Relaxed structures from a DFT study of Ag on W's site in W (Im-3m)

They can include metastable forms and reference structures, such as a clean host or a free molecule. Learned potentials proposed many of the starting structures, and made any amorphous part.

A periodic cell (AgW215), relaxed in r2SCAN:
216
Lattice="-9.507 9.507 9.507 9.507 -9.507 9.507 9.507 9.507 -9.507" pbc="T T T"
W 7.896 7.896 -7.896
W 6.333 6.333 -6.333
W 9.507 6.335 -6.335
W 6.335 9.507 -6.335
W 4.753 4.753 -4.753
W 7.923 4.754 -4.754
W 11.091 4.754 -4.754
W 4.754 7.923 -4.754
W 4.754 11.091 -4.754
W 7.923 7.923 -4.747
W 3.174 3.174 -3.174
W 6.338 3.169 -3.169
W 9.507 3.168 -3.168
W 12.676 3.169 -3.169
W 3.169 6.338 -3.169
W 6.338 6.338 -3.169
W 9.507 6.338 -3.168
W 3.168 9.507 -3.168
W 6.338 9.507 -3.168
W 3.169 12.676 -3.169
W 1.611 1.611 -1.611
W 4.76 1.584 -1.584
W 7.923 1.584 -1.584
W 11.09 1.584 -1.584
W 14.254 1.584 -1.584
W 1.584 4.76 -1.584
W 4.753 4.753 -1.584
W 7.922 4.753 -1.585
W 11.092 4.753 -1.585
W 1.584 7.923 -1.584
W 4.753 7.922 -1.585
W 7.923 7.923 -1.583
W 1.584 11.09 -1.584
W 4.753 11.092 -1.585
W 1.584 14.254 -1.584
Ag 0 0 0
W 3.137 0 0
W 6.329 0 0
W 9.507 0 0
W 12.685 0 0
W 15.877 0 0
W 0 3.137 0
W 3.172 3.172 0
W 6.338 3.169 0
W 9.507 3.169 0
W 12.675 3.169 0
W 0 6.329 0
W 3.169 6.338 0
W 6.339 6.339 0
W 9.507 6.338 0
W 0 9.507 0
W 3.169 9.507 0
W 6.338 9.507 0
W 0 12.685 0
W 3.169 12.675 0
W 0 15.877 0
W 1.611 -1.611 1.611
W 4.76 -1.584 1.584
W 7.923 -1.584 1.584
W 11.09 -1.584 1.584
W 14.254 -1.584 1.584
W -1.611 1.611 1.611
W 1.611 1.611 1.611
W 4.76 1.584 1.584
W 7.923 1.584 1.584
W 11.09 1.584 1.584
W 14.254 1.584 1.584
W -1.584 4.76 1.584
W 1.584 4.76 1.584
W 4.753 4.753 1.584
W 7.922 4.753 1.585
W 11.092 4.753 1.585
W -1.584 7.923 1.584
W 1.584 7.923 1.584
W 4.753 7.922 1.585
W 7.923 7.923 1.583
W -1.584 11.09 1.584
W 1.584 11.09 1.584
W 4.753 11.092 1.585
W -1.584 14.254 1.584
W 1.584 14.254 1.584
W 0 0 3.137
W 3.174 -3.174 3.174
W 6.338 -3.169 3.169
W 9.507 -3.168 3.168
W 12.676 -3.169 3.169
W 3.172 0 3.172
W 6.338 0 3.169
W 9.507 0 3.169
W 12.675 0 3.169
W -3.174 3.174 3.174
W 0 3.172 3.172
W 3.174 3.174 3.174
W 6.338 3.169 3.169
W 9.507 3.168 3.168
W 12.676 3.169 3.169
W -3.169 6.338 3.169
W 0 6.338 3.169
W 3.169 6.338 3.169
W 6.338 6.338 3.169
W 9.507 6.338 3.168
W -3.168 9.507 3.168
W 0 9.507 3.169
W 3.168 9.507 3.168
W 6.338 9.507 3.168
W -3.169 12.676 3.169
W 0 12.675 3.169
W 3.169 12.676 3.169
W 7.923 7.923 4.747
W 4.753 -4.753 4.753
W 7.923 -4.754 4.754
W 11.091 -4.754 4.754
W 1.584 -1.584 4.76
W 4.753 -1.584 4.753
W 7.922 -1.585 4.753
W 11.092 -1.585 4.753
W -1.584 1.584 4.76
W 1.584 1.584 4.76
W 4.753 1.584 4.753
W 7.922 1.585 4.753
W 11.092 1.585 4.753
W -4.753 4.753 4.753
W -1.584 4.753 4.753
W 1.584 4.753 4.753
W 4.753 4.753 4.753
W 7.923 4.754 4.754
W 11.091 4.754 4.754
W -4.754 7.923 4.754
W -1.585 7.922 4.753
W 1.585 7.922 4.753
W 4.754 7.923 4.754
W -4.754 11.091 4.754
W -1.585 11.092 4.753
W 1.585 11.092 4.753
W 4.754 11.091 4.754
W 6.333 -6.333 6.333
W 9.507 -6.335 6.335
W 3.169 -3.169 6.338
W 6.338 -3.169 6.338
W 9.507 -3.168 6.338
W 0 0 6.329
W 3.169 0 6.338
W 6.339 0 6.339
W 9.507 0 6.338
W -3.169 3.169 6.338
W 0 3.169 6.338
W 3.169 3.169 6.338
W 6.338 3.169 6.338
W 9.507 3.168 6.338
W -6.333 6.333 6.333
W -3.169 6.338 6.338
W 0 6.339 6.339
W 3.169 6.338 6.338
W 6.333 6.333 6.333
W 9.507 6.335 6.335
W -6.335 9.507 6.335
W -3.168 9.507 6.338
W 0 9.507 6.338
W 3.168 9.507 6.338
W 6.335 9.507 6.335
W 7.896 -7.896 7.896
W 4.754 -4.754 7.923
W 7.923 -4.747 7.923
W 1.584 -1.584 7.923
W 4.753 -1.585 7.922
W 7.923 -1.583 7.923
W -1.584 1.584 7.923
W 1.584 1.584 7.923
W 4.753 1.585 7.922
W 7.923 1.583 7.923
W 7.923 4.747 7.923
W -4.754 4.754 7.923
W -1.585 4.753 7.922
W 1.585 4.753 7.922
W 4.754 4.754 7.923
W -7.896 7.896 7.896
W -4.747 7.923 7.923
W -1.583 7.923 7.923
W 1.583 7.923 7.923
W 4.747 7.923 7.923
W 7.896 7.896 7.896
W 6.335 -6.335 9.507
W 3.168 -3.168 9.507
W 6.338 -3.168 9.507
W 0 0 9.507
W 3.169 0 9.507
W 6.338 0 9.507
W -3.168 3.168 9.507
W 0 3.169 9.507
W 3.168 3.168 9.507
W 6.338 3.168 9.507
W -6.335 6.335 9.507
W -3.168 6.338 9.507
W 0 6.338 9.507
W 3.168 6.338 9.507
W 6.335 6.335 9.507
W 4.754 -4.754 11.091
W 1.584 -1.584 11.09
W 4.753 -1.585 11.092
W -1.584 1.584 11.09
W 1.584 1.584 11.09
W 4.753 1.585 11.092
W -4.754 4.754 11.091
W -1.585 4.753 11.092
W 1.585 4.753 11.092
W 4.754 4.754 11.091
W 3.169 -3.169 12.676
W 0 0 12.685
W 3.169 0 12.675
W -3.169 3.169 12.676
W 0 3.169 12.675
W 3.169 3.169 12.676
W 1.584 -1.584 14.254
W -1.584 1.584 14.254
W 1.584 1.584 14.254
W 0 0 15.877
